Relaxed structures: P63/mmc Hf(0001) on Pnma NiGe(001)

10 cells of Hf(0001) on 5 of NiGe(001), with [14-50] along [120]; the film is strained by +3.1% and +0.7% in the plane and −0.7% along its normal. The learned potential PET-MAD placed the film on the substrate, for up to three pairs of terminations. DFT then relaxed up to 6 Å on each side of the interface, with the rest of the substrate held and the rest of the film rigid, and the same atoms of each slab alone.

The interface (Ge40Hf50Ni40), relaxed in r2SCAN+rVV10:
130
Lattice="-6.8514 5.3152 0 -3.4257 -10.6304 0 0 0 35.84" pbc="T T F"
Ge -9.416 -3.696 6.92
Ge -5.99 -3.696 6.92
Ge -2.564 -3.696 6.92
Ge -5.99 1.619 6.92
Ge -2.564 1.619 6.92
Ni -7.705 -5.191 7.47
Ni -4.279 -5.191 7.47
Ni -7.705 0.124 7.47
Ni -4.279 0.124 7.47
Ni -0.854 0.124 7.47
Ni -4.279 -7.92 8.05
Ni -7.705 -2.604 8.05
Ni -4.279 -2.604 8.05
Ni -0.854 -2.604 8.05
Ni -4.279 2.711 8.05
Ge -5.992 -6.343 8.573
Ge -2.566 -6.343 8.573
Ge -5.992 -1.028 8.573
Ge -2.566 -1.028 8.573
Ge -5.992 4.287 8.573
Ge -4.279 -9.579 9.678
Ge -7.705 -4.264 9.678
Ge -4.279 -4.264 9.678
Ge -7.705 1.052 9.678
Ge -4.279 1.052 9.678
Ni -5.994 -7.984 10.249
Ni -9.419 -2.668 10.249
Ni -5.994 -2.668 10.249
Ni -2.568 -2.668 10.249
Ni -5.994 2.647 10.249
Ni -9.418 -5.35 10.898
Ni -5.992 -5.35 10.898
Ni -2.567 -5.35 10.898
Ni -5.992 -0.034 10.898
Ni -2.567 -0.034 10.898
Ge -7.707 -6.953 11.531
Ge -4.281 -6.953 11.531
Ge -7.707 -1.638 11.531
Ge -4.281 -1.638 11.531
Ge -0.856 -1.638 11.531
Ge -9.414 -3.69 12.522
Ge -5.997 -3.685 12.514
Ge -2.567 -3.68 12.516
Ge -5.981 1.628 12.518
Ge -2.552 1.617 12.528
Ni -7.703 -5.305 13.165
Ni -4.27 -5.294 13.155
Ni -7.695 0.036 13.166
Ni -4.272 0.016 13.184
Ni -0.841 0.006 13.182
Ni -4.264 -7.965 13.816
Ni -7.698 -2.62 13.793
Ni -4.297 -2.601 13.777
Ni -0.852 -2.614 13.773
Ni -4.266 2.671 13.801
Ge -5.977 -6.385 14.438
Ge -2.549 -6.349 14.451
Ge -2.564 -1.065 14.475
Ge -6.006 -1.028 14.48
Ge -5.983 4.244 14.472
Ge -4.266 -9.629 15.447
Ge -7.692 -4.301 15.374
Ge -4.259 -4.256 15.362
Ge -4.289 1.015 15.426
Ge -7.711 1.124 15.434
Ni -9.398 -2.763 16.108
Ni -5.976 -8.077 16.155
Ni -6.005 -2.728 16.173
Ni -5.947 2.599 16.209
Ni -2.619 -2.693 16.251
Ni -5.953 -5.283 16.625
Ni -9.397 -5.334 16.698
Ni -2.541 -5.237 16.673
Ni -6.07 0.05 16.701
Ni -2.55 -0.022 16.674
Ge -4.229 -6.818 17.098
Ge -7.617 -6.79 17.237
Ge -7.76 -1.487 17.211
Ge -0.83 -1.493 17.274
Ge -4.363 -1.401 17.287
Hf -4.297 -3.991 18.247
Hf -7.729 -4.121 18.271
Hf -4.241 1.253 18.359
Hf -7.722 1.241 18.535
Hf -4.273 -9.43 18.589
Hf -5.767 -6.692 19.198
Hf -2.684 -6.579 19.247
Hf -5.858 3.696 19.226
Hf -6.198 -1.473 19.292
Hf -2.581 -1.337 19.251
Hf -2.826 0.861 21.233
Hf -4.619 -4.783 21.284
Hf -5.866 1.435 21.304
Hf -7.662 -3.664 21.397
Hf -3.945 -7.912 21.518
Hf -2.047 -2.965 21.517
Hf -6.83 4.963 21.495
Hf -8.045 -0.547 21.59
Hf -7.115 -6.813 21.67
Hf -4.819 -1.572 21.669
Hf -5.681 -8.307 23.949
Hf -3.283 -6.181 23.949
Hf -6.366 -5.118 23.949
Hf -9.449 -4.055 23.949
Hf -3.968 -2.992 23.949
Hf -7.051 -1.929 23.949
Hf -1.57 -0.866 23.949
Hf -4.653 0.197 23.949
Hf -7.736 1.26 23.949
Hf -5.338 3.386 23.949
Hf -3.822 -7.982 26.496
Hf -6.905 -6.919 26.496
Hf -4.507 -4.793 26.496
Hf -7.59 -3.73 26.496
Hf -2.109 -2.667 26.496
Hf -5.192 -1.604 26.496
Hf -8.275 -0.541 26.496
Hf -2.794 0.522 26.496
Hf -5.877 1.585 26.496
Hf -6.562 4.774 26.496
Hf -5.659 -8.317 28.889
Hf -3.261 -6.191 28.889
Hf -6.344 -5.128 28.889
Hf -9.427 -4.065 28.889
Hf -3.946 -3.002 28.889
Hf -7.029 -1.939 28.889
Hf -1.548 -0.876 28.889
Hf -4.631 0.187 28.889
Hf -7.715 1.251 28.889
Hf -5.317 3.377 28.889

The strained slab of P63/mmc Hf(0001) alone (Hf50), relaxed in r2SCAN+rVV10:
50
Lattice="-6.8514 5.3152 0 -3.4257 -10.6304 0 0 0 23.04" pbc="T T F"
Hf -5.613 -8.278 6.648
Hf -3.215 -6.155 6.647
Hf -6.299 -5.09 6.648
Hf -9.383 -4.025 6.648
Hf -3.901 -2.963 6.648
Hf -6.983 -1.9 6.646
Hf -1.502 -0.838 6.647
Hf -4.587 0.226 6.648
Hf -7.668 1.288 6.648
Hf -5.271 3.414 6.647
Hf -3.769 -7.956 8.995
Hf -6.852 -6.893 8.993
Hf -4.452 -4.768 8.992
Hf -7.536 -3.703 8.993
Hf -2.056 -2.641 8.993
Hf -5.139 -1.578 8.993
Hf -8.221 -0.516 8.993
Hf -2.74 0.548 8.992
Hf -5.824 1.612 8.994
Hf -6.508 4.8 8.993
Hf -5.634 -8.277 11.521
Hf -3.236 -6.151 11.521
Hf -6.319 -5.088 11.521
Hf -9.403 -4.025 11.521
Hf -3.921 -2.962 11.521
Hf -7.005 -1.899 11.521
Hf -1.523 -0.836 11.521
Hf -4.606 0.227 11.521
Hf -7.69 1.29 11.521
Hf -5.292 3.416 11.521
Hf -3.775 -7.953 14.067
Hf -6.859 -6.89 14.067
Hf -4.461 -4.763 14.067
Hf -7.544 -3.7 14.067
Hf -2.063 -2.637 14.067
Hf -5.146 -1.574 14.067
Hf -8.229 -0.511 14.067
Hf -2.748 0.552 14.067
Hf -5.831 1.615 14.067
Hf -6.516 4.804 14.067
Hf -5.613 -8.287 16.46
Hf -3.215 -6.161 16.46
Hf -6.298 -5.098 16.46
Hf -9.381 -4.035 16.46
Hf -3.9 -2.972 16.46
Hf -6.983 -1.909 16.46
Hf -1.502 -0.846 16.46
Hf -4.585 0.217 16.46
Hf -7.668 1.28 16.46
Hf -5.27 3.406 16.46
